Relaxed surfaces of Ge2SeS (Pmc21)

Miller indices refer to the conventional cell with roughly a = 3.7 Å, b = 4.6 Å, c = 11.0 Å. A slab's termination, or an adsorbate's site, needn't be the most stable one. Unless it was free, the lattice is the bulk crystal's, which may come from another functional.

A (010) slab (8 Ge, 4 S and 4 Se atoms), relaxed in r2SCAN+rVV10:
16
Lattice="3.7029 0 0 0 10.7479 0 0 0 23.8752" pbc="T T F"
Ge 0 4.759 7.474
Se 0 2.487 8.596
S 1.851 5.571 8.847
Ge 1.851 7.996 8.939
Ge 1.851 2.853 10.321
Se 0 7.979 10.658
S 1.851 0.497 10.845
Ge 0 5.495 11.489
Ge 0 0.121 12.387
S 1.851 5.871 13.03
Se 0 2.605 13.217
Ge 1.851 8.227 13.555
Ge 1.851 2.622 14.937
S 1.851 0.197 15.029
Se 0 7.861 15.279
Ge 0 10.133 16.402

A (010) slab with H added as an adsorbate (16 Ge, 1 H, 8 S and 8 Se atoms), relaxed in r2SCAN+rVV10 with the first 16 atoms held:
33
Lattice="7.4057 0 0 0 10.7479 0 0 0 23.8752" pbc="T T F"
Ge 0 4.759 6.224
Ge 3.703 4.759 6.224
Se 0 2.487 7.346
Se 3.703 2.487 7.346
S 1.851 5.571 7.597
S 5.554 5.571 7.597
Ge 1.851 7.996 7.689
Ge 5.554 7.996 7.689
Ge 1.851 2.853 9.071
Ge 5.554 2.853 9.071
Se 0 7.979 9.408
Se 3.703 7.979 9.408
S 1.851 0.497 9.595
S 5.554 0.497 9.595
Ge 0 5.495 10.239
Ge 3.703 5.495 10.239
Ge -0.001 0.07 11.106
Ge 3.703 0.089 11.115
S 1.848 5.873 11.797
S 5.557 5.876 11.797
Se 3.704 2.606 11.934
Se 0 2.544 12.018
Ge 1.892 8.207 12.335
Ge 5.514 8.211 12.336
Ge 1.892 2.7 13.673
Ge 5.515 2.701 13.675
S 2.029 0.229 13.905
S 5.378 0.23 13.92
Se 3.703 7.807 14.091
Se 0 7.871 14.075
Ge 0.002 10.197 14.668
Ge 3.691 10.021 15.346
H 0.015 10.234 16.21

A (010) slab with H added as an adsorbate (16 Ge, 1 H, 8 S and 8 Se atoms, net moment 1 μB), relaxed in r2SCAN+rVV10 with the first 16 atoms held:
33
Lattice="7.4057 0 0 0 10.7479 0 0 0 23.8752" pbc="T T F"
Ge 0 4.759 6.224
Ge 3.703 4.759 6.224
Se 0 2.487 7.346
Se 3.703 2.487 7.346
S 1.851 5.571 7.597
S 5.554 5.571 7.597
Ge 1.851 7.996 7.689
Ge 5.554 7.996 7.689
Ge 1.851 2.853 9.071
Ge 5.554 2.853 9.071
Se 0 7.979 9.408
Se 3.703 7.979 9.408
S 1.851 0.497 9.595
S 5.554 0.497 9.595
Ge 0 5.495 10.239
Ge 3.703 5.495 10.239
Ge 7.402 0.109 11.12
Ge 3.705 0.184 11.167
S 1.847 5.858 11.787
S 5.552 5.876 11.781
Se 3.731 2.651 11.92
Se 7.379 2.619 11.99
Ge 1.833 8.201 12.303
Ge 5.548 8.229 12.313
Ge 5.533 2.638 13.692
S 1.82 0.17 13.811
S 5.538 0.202 13.792
Ge 1.658 2.497 13.759
Se 3.69 7.863 14.036
Se 7.389 7.853 14.044
H 0.611 2.69 14.972
Ge 3.713 10.122 15.172
Ge 7.373 10.13 15.177

A (010) slab with H added as an adsorbate (16 Ge, 1 H, 8 S and 8 Se atoms), relaxed in r2SCAN+rVV10 with the first 16 atoms held:
33
Lattice="7.4057 0 0 0 10.7479 0 0 0 23.8752" pbc="T T F"
Ge 0 4.759 6.224
Ge 3.703 4.759 6.224
Se 0 2.487 7.346
Se 3.703 2.487 7.346
S 1.851 5.571 7.597
S 5.554 5.571 7.597
Ge 1.851 7.996 7.689
Ge 5.554 7.996 7.689
Ge 1.851 2.853 9.071
Ge 5.554 2.853 9.071
Se 0 7.979 9.408
Se 3.703 7.979 9.408
S 1.851 0.497 9.595
S 5.554 0.497 9.595
Ge 0 5.495 10.239
Ge 3.703 5.495 10.239
Ge 0 0.122 11.147
Ge 3.703 0.175 11.151
S 1.87 5.919 11.754
S 5.535 5.917 11.754
Se 3.701 2.615 11.882
Se 0 2.58 11.997
Ge 1.772 8.249 12.444
Ge 5.634 8.246 12.445
Ge 1.874 2.704 13.699
Ge 5.523 2.706 13.691
S 1.826 0.334 14.004
S 5.577 0.335 14
Se 0.001 7.843 14.056
Se 3.702 7.968 14.068
H 0.003 2.059 15.345
Ge 3.704 10.214 15.301
Ge 7.402 0.448 15.605

A (010) slab with H added as an adsorbate (16 Ge, 1 H, 8 S and 8 Se atoms), relaxed in r2SCAN+rVV10 with the first 16 atoms held:
33
Lattice="7.4057 0 0 0 10.7479 0 0 0 23.8752" pbc="T T F"
Ge 0 4.759 6.224
Ge 3.703 4.759 6.224
Se 0 2.487 7.346
Se 3.703 2.487 7.346
S 1.851 5.571 7.597
S 5.554 5.571 7.597
Ge 1.851 7.996 7.689
Ge 5.554 7.996 7.689
Ge 1.851 2.853 9.071
Ge 5.554 2.853 9.071
Se 0 7.979 9.408
Se 3.703 7.979 9.408
S 1.851 0.497 9.595
S 5.554 0.497 9.595
Ge 0 5.495 10.239
Ge 3.703 5.495 10.239
Ge 0.006 0.101 11.134
Ge 3.696 0.102 11.132
S 5.555 5.81 11.779
S 1.851 5.941 11.771
Se 0 2.568 11.981
Se 3.702 2.567 11.981
Ge 5.554 8.136 12.334
Ge 1.852 8.273 12.436
Ge 1.85 2.863 13.648
S 5.553 0.117 13.729
Ge 5.554 2.524 13.718
Se 3.726 7.755 14.081
Se 7.383 7.758 14.081
S 1.846 0.516 14.465
Ge 4.18 9.833 15.38
Ge 6.921 9.833 15.385
H 1.854 0.957 15.73

A (010) slab with H added as an adsorbate (16 Ge, 1 H, 8 S and 8 Se atoms), relaxed in r2SCAN+rVV10 with the first 16 atoms held:
33
Lattice="7.4057 0 0 0 10.7479 0 0 0 23.8752" pbc="T T F"
Ge 0 4.759 6.224
Ge 3.703 4.759 6.224
Se 0 2.487 7.346
Se 3.703 2.487 7.346
S 1.851 5.571 7.597
S 5.554 5.571 7.597
Ge 1.851 7.996 7.689
Ge 5.554 7.996 7.689
Ge 1.851 2.853 9.071
Ge 5.554 2.853 9.071
Se 0 7.979 9.408
Se 3.703 7.979 9.408
S 1.851 0.497 9.595
S 5.554 0.497 9.595
Ge 0 5.495 10.239
Ge 3.703 5.495 10.239
Ge 0.01 0.166 11.158
Ge 3.693 0.166 11.158
S 1.851 6.16 11.73
S 5.554 5.896 11.777
Se 0.029 2.615 12.008
Se 3.674 2.615 12.009
H 1.854 5.002 12.43
Ge 5.554 8.274 12.364
Ge 1.852 9.172 12.766
Ge 5.554 2.648 13.727
S 5.554 0.26 13.803
Ge 1.851 2.516 13.772
Se 3.721 7.968 14.101
Se 7.388 7.968 14.101
S 1.851 0.235 14.346
Ge 4.177 9.995 15.481
Ge 6.932 9.995 15.481

A (010) slab (16 Ge, 8 S and 8 Se atoms), relaxed in r2SCAN+rVV10 with the first 16 atoms held:
32
Lattice="7.4057 0 0 0 10.7479 0 0 0 23.8752" pbc="T T F"
Ge 0 4.759 6.224
Ge 3.703 4.759 6.224
Se 0 2.487 7.346
Se 3.703 2.487 7.346
S 1.851 5.571 7.597
S 5.554 5.571 7.597
Ge 1.851 7.996 7.689
Ge 5.554 7.996 7.689
Ge 1.851 2.853 9.071
Ge 5.554 2.853 9.071
Se 0 7.979 9.408
Se 3.703 7.979 9.408
S 1.851 0.497 9.595
S 5.554 0.497 9.595
Ge 0 5.495 10.239
Ge 3.703 5.495 10.239
Ge 0 0.115 11.137
Ge 3.703 0.118 11.138
S 1.851 5.874 11.781
S 5.555 5.874 11.781
Se 0 2.599 11.972
Se 3.703 2.602 11.975
Ge 1.853 8.226 12.316
Ge 5.552 8.226 12.317
Ge 1.85 2.618 13.695
Ge 5.556 2.619 13.695
S 1.851 0.193 13.797
S 5.555 0.193 13.797
Se 0 7.855 14.037
Se 3.703 7.856 14.042
Ge 0 10.123 15.167
Ge 3.702 10.127 15.168

A (010) slab (16 Ge, 8 S and 8 Se atoms), relaxed in HSE06+D4 with the first 16 atoms held:
32
Lattice="7.4057 0 0 0 10.7479 0 0 0 23.8752" pbc="T T F"
Ge 0 4.759 6.224
Ge 3.703 4.759 6.224
Se 0 2.487 7.346
Se 3.703 2.487 7.346
S 1.851 5.571 7.597
S 5.554 5.571 7.597
Ge 1.851 7.996 7.689
Ge 5.554 7.996 7.689
Ge 1.851 2.853 9.071
Ge 5.554 2.853 9.071
Se 0 7.979 9.408
Se 3.703 7.979 9.408
S 1.851 0.497 9.595
S 5.554 0.497 9.595
Ge 0 5.495 10.239
Ge 3.703 5.495 10.239
Ge 0 0.13 11.111
Ge 3.703 0.13 11.111
Se 0 2.641 11.816
Se 3.703 2.641 11.816
S 1.851 5.915 11.753
S 5.554 5.915 11.753
Ge 1.851 8.294 12.144
Ge 5.554 8.294 12.144
Ge 1.851 2.686 13.532
Ge 5.554 2.686 13.532
S 1.851 0.258 13.597
S 5.554 0.258 13.597
Se 0 7.957 13.865
Se 3.703 7.957 13.865
Ge 0 10.207 14.972
Ge 3.703 10.207 14.972

A (010) slab with H added as an adsorbate (16 Ge, 1 H, 8 S and 8 Se atoms), relaxed in HSE06+D4 with the first 16 atoms held:
33
Lattice="7.4057 0 0 0 10.7479 0 0 0 23.8752" pbc="T T F"
Ge 0 4.759 6.224
Ge 3.703 4.759 6.224
Se 0 2.487 7.346
Se 3.703 2.487 7.346
S 1.851 5.571 7.597
S 5.554 5.571 7.597
Ge 1.851 7.996 7.689
Ge 5.554 7.996 7.689
Ge 1.851 2.853 9.071
Ge 5.554 2.853 9.071
Se 0 7.979 9.408
Se 3.703 7.979 9.408
S 1.851 0.497 9.595
S 5.554 0.497 9.595
Ge 0 5.495 10.239
Ge 3.703 5.495 10.239
Ge 0 0.084 11.077
Ge 3.703 0.098 11.077
Se 3.703 2.661 11.773
S 1.847 5.908 11.752
S 5.558 5.91 11.752
Se 7.405 2.569 11.894
Ge 1.888 8.275 12.16
Ge 5.517 8.278 12.161
Ge 1.911 2.711 13.535
Ge 5.493 2.71 13.537
S 2.096 0.267 13.678
S 5.308 0.266 13.692
Se 3.702 7.882 13.892
Se 0 7.972 13.867
Ge 0.001 10.336 14.373
Ge 3.692 10.101 15.151
H 0.012 10.345 15.926

A (010) slab with H added as an adsorbate (16 Ge, 1 H, 8 S and 8 Se atoms, net moment 1 μB), relaxed in HSE06+D4 with the first 16 atoms held:
33
Lattice="7.4057 0 0 0 10.7479 0 0 0 23.8752" pbc="T T F"
Ge 0 4.759 6.224
Ge 3.703 4.759 6.224
Se 0 2.487 7.346
Se 3.703 2.487 7.346
S 1.851 5.571 7.597
S 5.554 5.571 7.597
Ge 1.851 7.996 7.689
Ge 5.554 7.996 7.689
Ge 1.851 2.853 9.071
Ge 5.554 2.853 9.071
Se 0 7.979 9.408
Se 3.703 7.979 9.408
S 1.851 0.497 9.595
S 5.554 0.497 9.595
Ge 0 5.495 10.239
Ge 3.703 5.495 10.239
Ge 0.001 0.125 11.113
Ge 3.701 0.125 11.113
S 5.554 5.868 11.748
S 1.851 5.968 11.742
Se 3.714 2.626 11.817
Se 7.394 2.626 11.817
Ge 5.554 8.225 12.161
Ge 1.851 8.329 12.265
Ge 1.851 2.984 13.474
S 5.555 0.198 13.612
Ge 5.554 2.613 13.562
Se 3.734 7.853 13.901
Se 7.375 7.852 13.901
S 1.851 0.703 14.301
Ge 4.168 9.893 15.244
Ge 6.939 9.892 15.245
H 1.851 1.14 15.568
